Relaxed surfaces of P2O5 (C2/c)

Miller indices refer to the conventional cell with roughly a = 6.1 Å, b = 7.1 Å, c = 6.3 Å, beta = 114.0°. A slab's termination, or an adsorbate's site, needn't be the most stable one. Unless it was free, the lattice is the bulk crystal's, which may come from another functional.

A (010) slab (30 O and 12 P atoms), relaxed in r2SCAN:
42
Lattice="6.1402 0 0 -2.5036 5.6656 0 0 0 25.0624" pbc="T T F"
O -1.468 3.756 5.803
O 3.305 2.11 7.127
P 4.2 3.4 7.107
O 1.582 0.368 7.336
P 2.421 1.237 8.126
O 3.392 4.431 8.125
O -0.902 3.153 8.37
O 3.49 0.579 9.074
O 1.661 2.235 9.059
P -1.782 4.061 9.34
O 1.291 4.201 10.096
O -1.014 5.114 10.077
O 3.561 3.25 10.34
P 1.898 2.758 10.624
P 0.693 5.636 10.603
O 4.765 0.454 11.074
O 0.256 2.285 11.064
O 2.479 1.323 11.16
P -0.555 1.369 11.977
O 2.18 3.341 12.214
O 0.328 4.996 12.163
O 0.362 0.509 12.848
O 4.65 2.164 12.899
P 1.264 4.202 13.085
O 4.298 4.156 13.902
O 0.443 3.286 13.989
O 2.075 5.118 13.998
P -2.424 5.59 14.438
P -1.125 2.803 14.459
O 1.743 0.417 14.723
O -0.527 1.369 14.966
O 3.308 2.281 14.985
P 2.54 1.228 15.722
O -0.832 3.412 15.989
O 3.479 5.068 16.003
O 3.42 0.321 16.692
O 1.574 1.599 16.937
P 4.24 4.07 16.936
O 3.4 3.201 17.726
O -1.016 4.942 17.936
P 2.381 0.567 17.955
O 2.854 0.923 19.259
